Relaxed structures from a DFT study of Ru at the Σ11 (332)[1-10] symmetric tilt grain boundary in fcc Cu

They can include metastable forms and reference structures, such as a clean host or a free molecule. Learned potentials proposed many of the starting structures, and made any amorphous part.

A periodic cell (Cu247Ru), relaxed in r2SCAN with the first 40 atoms held:
248
Lattice="10.1135 0 0 5.0567 11.8591 0 0 0 24.1077" pbc="T T T"
Cu 1.264 0.145 0.593
Cu 3.793 0.145 0.593
Cu 6.321 0.145 0.593
Cu 8.849 0.145 0.593
Cu 2.528 2.314 0.646
Cu 5.057 2.314 0.646
Cu 7.585 2.314 0.646
Cu 10.113 2.314 0.646
Cu 3.793 4.415 1.07
Cu 6.321 4.415 1.07
Cu 8.849 4.415 1.07
Cu 11.377 4.415 1.07
Cu 5.057 6.715 1.414
Cu 7.585 6.715 1.414
Cu 10.113 6.715 1.414
Cu 12.641 6.715 1.414
Cu 6.321 8.959 1.498
Cu 8.849 8.959 1.498
Cu 11.377 8.959 1.498
Cu 13.906 8.959 1.498
Cu 3.793 3.03 22.609
Cu 6.321 3.03 22.609
Cu 8.849 3.03 22.609
Cu 11.377 3.03 22.609
Cu 2.528 0.786 22.694
Cu 5.057 0.786 22.694
Cu 7.585 0.786 22.694
Cu 10.113 0.786 22.694
Cu 6.321 10.344 23.037
Cu 8.849 10.344 23.037
Cu 11.377 10.344 23.037
Cu 13.906 10.344 23.037
Cu 3.793 6.074 23.515
Cu 6.321 6.074 23.515
Cu 8.849 6.074 23.515
Cu 11.377 6.074 23.515
Cu 5.057 8.244 23.462
Cu 7.585 8.244 23.462
Cu 10.113 8.244 23.462
Cu 12.641 8.244 23.462
Cu 5.057 10.944 2.364
Cu 7.585 10.945 2.364
Cu 10.113 10.945 2.364
Cu 12.642 10.945 2.364
Cu 1.263 1.303 2.697
Cu 3.792 1.304 2.698
Cu 6.321 1.305 2.698
Cu 8.849 1.304 2.698
Cu 2.528 3.446 2.985
Cu 5.056 3.448 2.985
Cu 7.584 3.448 2.985
Cu 10.112 3.446 2.985
Cu 3.791 5.649 3.297
Cu 6.32 5.648 3.295
Cu 8.849 5.649 3.297
Cu 11.377 5.649 3.295
Cu 5.056 7.88 3.578
Cu 7.584 7.88 3.578
Cu 10.112 7.881 3.577
Cu 12.641 7.881 3.577
Cu 6.32 9.932 4.188
Cu 8.848 9.932 4.185
Cu 11.376 9.933 4.185
Cu 13.904 9.932 4.185
Cu 2.527 0.223 4.615
Cu 5.055 0.224 4.615
Cu 7.583 0.224 4.616
Cu 10.111 0.223 4.615
Cu 1.262 2.402 4.918
Cu 3.792 2.402 4.921
Cu 6.319 2.405 4.921
Cu 8.846 2.403 4.92
Cu 2.527 4.585 5.207
Cu 5.056 4.589 5.21
Cu 7.584 4.589 5.21
Cu 10.113 4.585 5.206
Cu 3.791 6.782 5.518
Cu 6.32 6.782 5.518
Cu 8.85 6.782 5.519
Cu 11.377 6.782 5.521
Cu 5.054 8.893 6.026
Cu 7.586 8.893 6.026
Cu 10.115 8.892 6.028
Cu 12.639 8.892 6.028
Cu 6.321 11.001 6.536
Cu 8.851 10.999 6.539
Cu 11.376 11 6.538
Cu 13.902 11 6.54
Cu 2.528 1.334 6.841
Cu 5.059 1.331 6.847
Cu 7.583 1.331 6.847
Cu 10.113 1.334 6.842
Cu 3.796 3.514 7.131
Cu 6.322 3.52 7.135
Cu 8.848 3.514 7.131
Cu 11.378 3.515 7.13
Cu 2.53 5.692 7.429
Cu 5.056 5.701 7.439
Cu 7.586 5.7 7.439
Cu 10.112 5.692 7.429
Cu 3.794 7.852 7.861
Cu 6.32 7.856 7.864
Cu 8.846 7.852 7.862
Cu 11.377 7.852 7.876
Cu 5.055 9.906 8.479
Cu 7.584 9.906 8.479
Cu 10.114 9.902 8.489
Cu 12.639 9.904 8.489
Cu 1.262 0.28 8.757
Cu 3.789 0.279 8.758
Cu 6.32 0.276 8.766
Cu 8.85 0.28 8.758
Cu 2.528 2.477 9.067
Cu 5.06 2.472 9.07
Cu 7.581 2.472 9.07
Cu 10.114 2.478 9.068
Cu 3.798 4.61 9.352
Cu 6.319 4.621 9.357
Cu 8.841 4.609 9.352
Cu 11.377 4.615 9.355
Cu 5.058 6.843 9.685
Cu 7.577 6.842 9.686
Cu 10.088 6.8 9.665
Cu 12.661 6.802 9.667
Cu 3.809 8.823 10.567
Cu 6.317 8.831 10.559
Cu 8.824 8.822 10.561
Ru 11.373 8.772 10.592
Cu 5.056 11.077 10.643
Cu 7.579 11.077 10.643
Cu 10.101 11.076 10.646
Cu 12.648 11.078 10.646
Cu 1.265 1.521 10.987
Cu 3.791 1.518 10.985
Cu 6.322 1.518 10.995
Cu 8.852 1.52 10.985
Cu 2.523 3.628 11.404
Cu 5.053 3.618 11.407
Cu 7.585 3.617 11.406
Cu 10.116 3.628 11.404
Cu 3.796 5.786 11.458
Cu 6.317 5.784 11.46
Cu 8.838 5.784 11.457
Cu 11.374 5.821 11.453
Cu 6.317 11.723 12.649
Cu 8.841 11.723 12.648
Cu 11.374 11.71 12.648
Cu 13.907 11.724 12.648
Cu 5.057 9.552 12.704
Cu 7.58 9.551 12.704
Cu 10.1 9.557 12.724
Cu 12.649 9.558 12.723
Cu 6.316 7.448 13.12
Cu 8.847 7.448 13.118
Cu 3.786 7.45 13.117
Cu 11.374 7.468 13.12
Cu 1.262 2.91 13.544
Cu 3.789 2.911 13.55
Cu 6.319 2.91 13.548
Cu 8.849 2.91 13.548
Cu 2.52 5.157 13.46
Cu 5.05 5.153 13.465
Cu 7.584 5.152 13.465
Cu 10.113 5.157 13.459
Cu 2.524 0.926 14.417
Cu 5.055 0.923 14.413
Cu 7.581 0.923 14.413
Cu 10.112 0.926 14.418
Cu 6.317 10.563 14.752
Cu 8.845 10.564 14.756
Cu 11.375 10.565 14.763
Cu 13.903 10.566 14.756
Cu 5.053 8.416 15.035
Cu 7.583 8.417 15.035
Cu 10.108 8.417 15.047
Cu 12.641 8.417 15.047
Cu 3.787 6.218 15.345
Cu 6.318 6.216 15.35
Cu 8.848 6.217 15.346
Cu 11.374 6.221 15.347
Cu 2.527 3.986 15.626
Cu 5.057 3.984 15.628
Cu 7.583 3.983 15.628
Cu 10.113 3.985 15.625
Cu 1.263 1.934 16.239
Cu 3.792 1.933 16.238
Cu 6.319 1.931 16.239
Cu 8.847 1.932 16.238
Cu 5.057 11.642 16.67
Cu 7.582 11.642 16.67
Cu 10.111 11.641 16.671
Cu 12.642 11.642 16.672
Cu 6.32 9.458 16.97
Cu 8.847 9.459 16.976
Cu 11.377 9.458 16.978
Cu 13.907 9.459 16.976
Cu 5.055 7.274 17.263
Cu 7.584 7.274 17.262
Cu 10.112 7.273 17.267
Cu 12.64 7.273 17.267
Cu 3.792 5.081 17.568
Cu 6.321 5.081 17.572
Cu 8.849 5.08 17.568
Cu 11.377 5.08 17.572
Cu 2.527 2.971 18.079
Cu 5.055 2.971 18.08
Cu 7.583 2.971 18.08
Cu 10.112 2.971 18.078
Cu 1.261 0.862 18.592
Cu 3.789 0.861 18.59
Cu 6.318 0.86 18.591
Cu 8.847 0.861 18.59
Cu 5.056 10.526 18.896
Cu 7.583 10.525 18.896
Cu 10.111 10.525 18.898
Cu 12.641 10.526 18.898
Cu 3.79 8.341 19.188
Cu 6.319 8.342 19.186
Cu 8.847 8.341 19.188
Cu 11.375 8.341 19.19
Cu 5.055 6.161 19.492
Cu 7.583 6.161 19.492
Cu 10.111 6.159 19.493
Cu 12.64 6.16 19.493
Cu 3.791 4.01 19.919
Cu 6.319 4.009 19.921
Cu 8.848 4.009 19.92
Cu 11.376 4.008 19.921
Cu 2.527 1.957 20.532
Cu 5.055 1.957 20.531
Cu 7.583 1.957 20.531
Cu 10.111 1.957 20.532
Cu 6.321 11.582 20.811
Cu 8.848 11.583 20.811
Cu 11.377 11.582 20.811
Cu 13.906 11.583 20.81
Cu 5.056 9.381 21.121
Cu 7.585 9.381 21.121
Cu 10.113 9.381 21.122
Cu 12.642 9.381 21.122
Cu 3.793 7.237 21.411
Cu 6.321 7.237 21.41
Cu 8.85 7.237 21.411
Cu 11.378 7.236 21.41
Cu 2.528 5.017 21.745
Cu 5.056 5.017 21.744
Cu 7.585 5.017 21.744
Cu 10.113 5.017 21.745

A periodic cell (Cu247Ru), relaxed in r2SCAN with the first 40 atoms held:
248
Lattice="10.1135 0 0 5.0567 11.8591 0 0 0 24.1077" pbc="T T T"
Cu 1.264 0.145 0.593
Cu 3.793 0.145 0.593
Cu 6.321 0.145 0.593
Cu 8.849 0.145 0.593
Cu 2.528 2.314 0.646
Cu 5.057 2.314 0.646
Cu 7.585 2.314 0.646
Cu 10.113 2.314 0.646
Cu 3.793 4.415 1.07
Cu 6.321 4.415 1.07
Cu 8.849 4.415 1.07
Cu 11.377 4.415 1.07
Cu 5.057 6.715 1.414
Cu 7.585 6.715 1.414
Cu 10.113 6.715 1.414
Cu 12.641 6.715 1.414
Cu 6.321 8.959 1.498
Cu 8.849 8.959 1.498
Cu 11.377 8.959 1.498
Cu 13.906 8.959 1.498
Cu 3.793 3.03 22.609
Cu 6.321 3.03 22.609
Cu 8.849 3.03 22.609
Cu 11.377 3.03 22.609
Cu 2.528 0.786 22.694
Cu 5.057 0.786 22.694
Cu 7.585 0.786 22.694
Cu 10.113 0.786 22.694
Cu 6.321 10.344 23.037
Cu 8.849 10.344 23.037
Cu 11.377 10.344 23.037
Cu 13.906 10.344 23.037
Cu 3.793 6.074 23.515
Cu 6.321 6.074 23.515
Cu 8.849 6.074 23.515
Cu 11.377 6.074 23.515
Cu 5.057 8.244 23.462
Cu 7.585 8.244 23.462
Cu 10.113 8.244 23.462
Cu 12.641 8.244 23.462
Cu 5.057 10.946 2.365
Cu 7.586 10.945 2.362
Cu 10.113 10.946 2.362
Cu 12.641 10.945 2.363
Cu 1.263 1.303 2.697
Cu 3.791 1.303 2.698
Cu 6.32 1.302 2.699
Cu 8.848 1.303 2.697
Cu 2.529 3.443 2.985
Cu 5.056 3.446 2.985
Cu 7.583 3.444 2.985
Cu 10.112 3.444 2.984
Cu 3.792 5.648 3.295
Cu 6.319 5.648 3.295
Cu 8.849 5.643 3.29
Cu 11.377 5.643 3.291
Cu 5.055 7.882 3.576
Cu 7.585 7.88 3.577
Cu 10.113 7.878 3.578
Cu 12.639 7.88 3.577
Cu 6.322 9.934 4.184
Cu 8.849 9.931 4.183
Cu 11.375 9.932 4.182
Cu 13.903 9.934 4.184
Cu 2.526 0.223 4.617
Cu 5.054 0.222 4.616
Cu 7.583 0.224 4.617
Cu 10.112 0.223 4.617
Cu 1.262 2.401 4.92
Cu 3.792 2.399 4.923
Cu 6.317 2.399 4.923
Cu 8.847 2.401 4.92
Cu 2.528 4.582 5.206
Cu 5.055 4.586 5.21
Cu 7.582 4.581 5.205
Cu 10.111 4.581 5.206
Cu 3.791 6.78 5.515
Cu 6.32 6.779 5.514
Cu 8.846 6.772 5.505
Cu 11.378 6.772 5.506
Cu 5.055 8.895 6.021
Cu 7.58 8.892 6.019
Cu 10.113 8.887 6.017
Cu 12.643 8.892 6.018
Cu 6.317 11.001 6.54
Cu 8.843 11.001 6.535
Cu 11.381 11.004 6.535
Cu 13.907 11.002 6.539
Cu 2.527 1.335 6.847
Cu 7.585 1.336 6.848
Cu 10.113 1.335 6.846
Cu 5.056 1.328 6.851
Cu 3.796 3.511 7.135
Cu 6.317 3.51 7.135
Cu 8.849 3.517 7.134
Cu 11.378 3.517 7.133
Cu 2.536 5.684 7.431
Cu 5.055 5.694 7.436
Cu 7.575 5.683 7.43
Cu 10.113 5.691 7.43
Cu 8.825 7.811 7.833
Cu 11.398 7.812 7.835
Cu 3.796 7.845 7.853
Cu 6.311 7.844 7.851
Cu 5.055 9.895 8.486
Cu 7.56 9.887 8.486
Ru 10.112 9.87 8.512
Cu 12.664 9.891 8.485
Cu 1.26 0.274 8.762
Cu 3.785 0.283 8.769
Cu 6.322 0.286 8.771
Cu 8.848 0.276 8.763
Cu 2.525 2.484 9.07
Cu 5.055 2.485 9.074
Cu 7.585 2.486 9.071
Cu 10.112 2.483 9.068
Cu 3.789 4.629 9.357
Cu 6.319 4.629 9.356
Cu 8.85 4.637 9.353
Cu 11.372 4.636 9.353
Cu 5.051 6.851 9.682
Cu 7.578 6.855 9.679
Cu 10.108 6.879 9.675
Cu 12.637 6.855 9.682
Cu 3.788 8.826 10.585
Cu 6.313 8.825 10.587
Cu 8.838 8.827 10.612
Cu 11.375 8.829 10.612
Cu 5.049 11.075 10.646
Cu 12.635 11.077 10.65
Cu 7.577 11.076 10.651
Cu 10.105 11.098 10.689
Cu 1.265 1.525 10.984
Cu 3.793 1.528 10.993
Cu 6.321 1.53 10.995
Cu 8.848 1.526 10.984
Cu 2.523 3.63 11.405
Cu 5.053 3.635 11.405
Cu 7.583 3.631 11.405
Cu 10.11 3.63 11.4
Cu 3.783 5.805 11.455
Cu 6.318 5.806 11.454
Cu 8.846 5.806 11.452
Cu 11.368 5.804 11.453
Cu 5.05 9.566 12.712
Cu 7.575 9.566 12.724
Cu 10.108 9.57 12.729
Cu 12.64 9.565 12.723
Cu 6.313 11.733 12.65
Cu 8.834 11.741 12.667
Cu 11.377 11.74 12.666
Cu 13.898 11.734 12.65
Cu 3.786 7.462 13.118
Cu 6.316 7.462 13.119
Cu 8.84 7.46 13.123
Cu 11.375 7.461 13.121
Cu 1.258 2.915 13.543
Cu 3.788 2.914 13.547
Cu 6.317 2.914 13.547
Cu 8.846 2.915 13.543
Cu 2.521 5.157 13.461
Cu 5.051 5.162 13.459
Cu 7.58 5.157 13.461
Cu 10.106 5.161 13.461
Cu 2.516 0.936 14.428
Cu 5.051 0.933 14.428
Cu 7.585 0.935 14.428
Cu 10.107 0.932 14.422
Cu 6.313 10.572 14.76
Cu 8.842 10.569 14.764
Cu 11.374 10.569 14.764
Cu 13.902 10.572 14.759
Cu 5.052 8.422 15.038
Cu 7.579 8.421 15.046
Cu 10.109 8.42 15.042
Cu 12.638 8.42 15.046
Cu 3.786 6.221 15.345
Cu 6.317 6.22 15.345
Cu 8.843 6.218 15.349
Cu 11.373 6.219 15.348
Cu 2.524 3.986 15.627
Cu 5.053 3.988 15.623
Cu 7.583 3.987 15.626
Cu 10.11 3.987 15.625
Cu 1.257 1.939 16.249
Cu 3.788 1.938 16.246
Cu 6.318 1.938 16.246
Cu 8.848 1.939 16.249
Cu 5.053 11.646 16.677
Cu 7.581 11.644 16.675
Cu 10.11 11.644 16.674
Cu 12.639 11.644 16.675
Cu 6.317 9.461 16.976
Cu 8.848 9.459 16.979
Cu 11.376 9.459 16.979
Cu 13.905 9.461 16.976
Cu 5.054 7.276 17.263
Cu 7.582 7.276 17.266
Cu 10.11 7.275 17.264
Cu 12.639 7.275 17.266
Cu 3.79 5.083 17.568
Cu 6.32 5.083 17.568
Cu 8.848 5.082 17.572
Cu 11.376 5.082 17.571
Cu 2.526 2.974 18.084
Cu 5.053 2.974 18.082
Cu 7.581 2.974 18.084
Cu 10.11 2.975 18.088
Cu 1.26 0.863 18.595
Cu 3.789 0.862 18.593
Cu 6.317 0.863 18.593
Cu 8.844 0.863 18.595
Cu 5.054 10.527 18.899
Cu 7.582 10.525 18.899
Cu 10.111 10.527 18.899
Cu 12.64 10.526 18.899
Cu 3.79 8.342 19.188
Cu 6.318 8.342 19.188
Cu 8.847 8.341 19.19
Cu 11.374 8.341 19.19
Cu 5.054 6.161 19.491
Cu 7.582 6.161 19.493
Cu 10.111 6.161 19.494
Cu 12.639 6.161 19.493
Cu 3.79 4.011 19.922
Cu 6.317 4.011 19.922
Cu 8.846 4.011 19.924
Cu 11.376 4.011 19.924
Cu 2.526 1.958 20.533
Cu 5.054 1.958 20.533
Cu 7.581 1.959 20.533
Cu 10.111 1.958 20.534
Cu 6.32 11.583 20.813
Cu 8.848 11.583 20.812
Cu 11.377 11.583 20.812
Cu 13.905 11.583 20.812
Cu 5.056 9.381 21.122
Cu 7.585 9.381 21.123
Cu 10.113 9.382 21.122
Cu 12.641 9.381 21.123
Cu 3.793 7.237 21.41
Cu 6.321 7.237 21.41
Cu 8.85 7.237 21.412
Cu 11.377 7.237 21.412
Cu 2.529 5.018 21.745
Cu 5.056 5.018 21.746
Cu 7.584 5.018 21.745
Cu 10.113 5.017 21.746

A periodic cell (Cu247Ru), relaxed in r2SCAN with the first 40 atoms held:
248
Lattice="10.1135 0 0 5.0567 11.8591 0 0 0 24.1077" pbc="T T T"
Cu 1.264 0.145 0.593
Cu 3.793 0.145 0.593
Cu 6.321 0.145 0.593
Cu 8.849 0.145 0.593
Cu 2.528 2.314 0.646
Cu 5.057 2.314 0.646
Cu 7.585 2.314 0.646
Cu 10.113 2.314 0.646
Cu 3.793 4.415 1.07
Cu 6.321 4.415 1.07
Cu 8.849 4.415 1.07
Cu 11.377 4.415 1.07
Cu 5.057 6.715 1.414
Cu 7.585 6.715 1.414
Cu 10.113 6.715 1.414
Cu 12.641 6.715 1.414
Cu 6.321 8.959 1.498
Cu 8.849 8.959 1.498
Cu 11.377 8.959 1.498
Cu 13.906 8.959 1.498
Cu 3.793 3.03 22.609
Cu 6.321 3.03 22.609
Cu 8.849 3.03 22.609
Cu 11.377 3.03 22.609
Cu 2.528 0.786 22.694
Cu 5.057 0.786 22.694
Cu 7.585 0.786 22.694
Cu 10.113 0.786 22.694
Cu 6.321 10.344 23.037
Cu 8.849 10.344 23.037
Cu 11.377 10.344 23.037
Cu 13.906 10.344 23.037
Cu 3.793 6.074 23.515
Cu 6.321 6.074 23.515
Cu 8.849 6.074 23.515
Cu 11.377 6.074 23.515
Cu 5.057 8.244 23.462
Cu 7.585 8.244 23.462
Cu 10.113 8.244 23.462
Cu 12.641 8.244 23.462
Cu 5.057 10.944 2.36
Cu 7.585 10.946 2.362
Cu 10.113 10.947 2.363
Cu 12.642 10.946 2.363
Cu 1.264 1.304 2.698
Cu 3.792 1.302 2.699
Cu 6.32 1.302 2.699
Cu 8.848 1.304 2.698
Cu 2.528 3.445 2.985
Cu 5.055 3.446 2.985
Cu 7.583 3.445 2.984
Cu 10.112 3.445 2.984
Cu 3.792 5.646 3.295
Cu 6.319 5.646 3.295
Cu 8.848 5.646 3.294
Cu 11.377 5.646 3.294
Cu 5.056 7.88 3.573
Cu 7.584 7.88 3.575
Cu 10.113 7.88 3.576
Cu 12.641 7.88 3.576
Cu 6.32 9.931 4.181
Cu 8.848 9.933 4.181
Cu 11.376 9.933 4.182
Cu 13.905 9.932 4.182
Cu 2.526 0.222 4.619
Cu 5.054 0.222 4.619
Cu 7.583 0.222 4.618
Cu 10.111 0.222 4.609
Cu 1.262 2.402 4.921
Cu 3.791 2.401 4.922
Cu 6.318 2.401 4.921
Cu 8.846 2.403 4.92
Cu 2.527 4.584 5.207
Cu 5.055 4.583 5.212
Cu 7.584 4.584 5.208
Cu 10.112 4.585 5.206
Cu 3.793 6.779 5.513
Cu 6.32 6.778 5.512
Cu 8.848 6.779 5.511
Cu 11.378 6.779 5.513
Cu 5.056 8.889 6.018
Cu 7.586 8.892 6.02
Cu 10.112 8.891 6.019
Cu 12.64 8.891 6.019
Cu 6.319 10.996 6.534
Cu 8.849 10.998 6.54
Cu 11.376 10.998 6.54
Cu 13.906 10.996 6.534
Cu 2.527 1.332 6.848
Cu 5.056 1.332 6.849
Cu 7.585 1.332 6.848
Cu 10.113 1.329 6.838
Cu 3.791 3.514 7.136
Cu 6.324 3.514 7.136
Cu 8.85 3.516 7.134
Cu 11.379 3.516 7.134
Cu 2.529 5.696 7.432
Cu 5.058 5.694 7.434
Cu 7.586 5.696 7.432
Cu 10.113 5.697 7.429
Cu 3.792 7.848 7.851
Cu 6.319 7.848 7.851
Cu 8.848 7.848 7.854
Cu 11.376 7.848 7.854
Cu 5.055 9.889 8.481
Cu 7.583 9.894 8.479
Cu 10.112 9.893 8.485
Cu 12.64 9.893 8.479
Cu 1.262 0.264 8.754
Cu 3.789 0.271 8.763
Cu 6.32 0.271 8.763
Cu 8.847 0.263 8.753
Cu 2.529 2.475 9.071
Cu 5.057 2.478 9.072
Cu 7.584 2.474 9.072
Cu 10.114 2.466 9.056
Cu 3.792 4.622 9.354
Cu 6.318 4.621 9.355
Cu 8.842 4.629 9.352
Cu 11.381 4.631 9.351
Cu 5.053 6.844 9.675
Cu 7.575 6.847 9.672
Cu 10.109 6.847 9.672
Cu 12.644 6.849 9.673
Cu 3.787 8.813 10.576
Cu 6.316 8.812 10.575
Cu 8.842 8.809 10.577
Cu 11.373 8.809 10.578
Cu 5.053 11.053 10.642
Cu 7.584 11.058 10.642
Cu 10.109 11.06 10.644
Cu 12.634 11.056 10.641
Cu 1.279 1.482 10.978
Cu 3.798 1.509 10.985
Cu 6.314 1.508 10.985
Cu 8.836 1.477 10.975
Cu 2.547 3.614 11.413
Cu 5.054 3.616 11.41
Cu 7.562 3.61 11.413
Ru 10.11 3.614 11.416
Cu 3.791 5.794 11.454
Cu 6.314 5.792 11.454
Cu 8.829 5.824 11.456
Cu 11.387 5.827 11.455
Cu 6.315 11.699 12.649
Cu 8.844 11.705 12.645
Cu 11.374 11.704 12.645
Cu 13.901 11.696 12.649
Cu 5.053 9.538 12.711
Cu 7.581 9.542 12.708
Cu 10.109 9.543 12.709
Cu 12.637 9.541 12.709
Cu 3.783 7.443 13.127
Cu 6.317 7.442 13.126
Cu 8.843 7.451 13.14
Cu 11.371 7.452 13.14
Cu 2.524 5.152 13.466
Cu 5.05 5.15 13.463
Cu 7.576 5.152 13.467
Cu 10.107 5.174 13.479
Cu 1.261 2.911 13.581
Cu 3.791 2.91 13.564
Cu 6.317 2.911 13.568
Cu 8.845 2.914 13.585
Cu 2.526 0.913 14.415
Cu 5.053 0.914 14.408
Cu 7.58 0.912 14.416
Cu 10.109 0.912 14.41
Cu 6.317 10.557 14.757
Cu 8.845 10.557 14.755
Cu 11.374 10.557 14.756
Cu 13.902 10.556 14.758
Cu 5.053 8.411 15.042
Cu 7.578 8.414 15.047
Cu 10.109 8.415 15.05
Cu 12.64 8.413 15.047
Cu 3.786 6.213 15.352
Cu 6.318 6.213 15.352
Cu 8.843 6.219 15.363
Cu 11.375 6.219 15.364
Cu 2.53 3.987 15.64
Cu 5.054 3.989 15.634
Cu 7.58 3.989 15.641
Cu 10.113 3.993 15.639
Cu 1.264 1.931 16.235
Cu 3.792 1.932 16.231
Cu 6.319 1.932 16.232
Cu 8.846 1.931 16.237
Cu 5.055 11.64 16.667
Cu 7.585 11.639 16.671
Cu 10.113 11.64 16.666
Cu 12.641 11.638 16.672
Cu 6.319 9.457 16.976
Cu 8.848 9.457 16.977
Cu 11.377 9.457 16.978
Cu 13.906 9.456 16.977
Cu 5.054 7.272 17.265
Cu 7.581 7.275 17.273
Cu 10.111 7.276 17.275
Cu 12.641 7.274 17.274
Cu 3.793 5.082 17.58
Cu 6.318 5.083 17.579
Cu 8.848 5.081 17.58
Cu 11.378 5.08 17.581
Cu 2.528 2.968 18.081
Cu 5.055 2.969 18.076
Cu 7.583 2.968 18.081
Cu 10.112 2.968 18.078
Cu 1.261 0.859 18.589
Cu 3.789 0.86 18.586
Cu 6.319 0.86 18.587
Cu 8.847 0.859 18.59
Cu 5.055 10.525 18.896
Cu 7.583 10.524 18.898
Cu 10.112 10.527 18.897
Cu 12.64 10.524 18.899
Cu 3.79 8.342 19.192
Cu 6.316 8.342 19.191
Cu 8.845 8.343 19.192
Cu 11.375 8.343 19.193
Cu 5.054 6.163 19.499
Cu 7.583 6.16 19.498
Cu 10.111 6.161 19.497
Cu 12.64 6.16 19.499
Cu 3.792 4.007 19.922
Cu 6.318 4.007 19.922
Cu 8.848 4.006 19.922
Cu 11.376 4.006 19.923
Cu 2.527 1.954 20.531
Cu 5.055 1.954 20.529
Cu 7.583 1.955 20.531
Cu 10.112 1.956 20.531
Cu 6.321 11.582 20.811
Cu 8.848 11.583 20.81
Cu 11.378 11.583 20.81
Cu 13.906 11.582 20.811
Cu 5.055 9.383 21.124
Cu 7.584 9.382 21.123
Cu 10.112 9.382 21.123
Cu 12.641 9.382 21.124
Cu 3.791 7.239 21.414
Cu 6.321 7.238 21.413
Cu 8.849 7.238 21.412
Cu 11.377 7.238 21.413
Cu 2.528 5.016 21.746
Cu 5.056 5.017 21.745
Cu 7.584 5.015 21.746
Cu 10.113 5.017 21.745
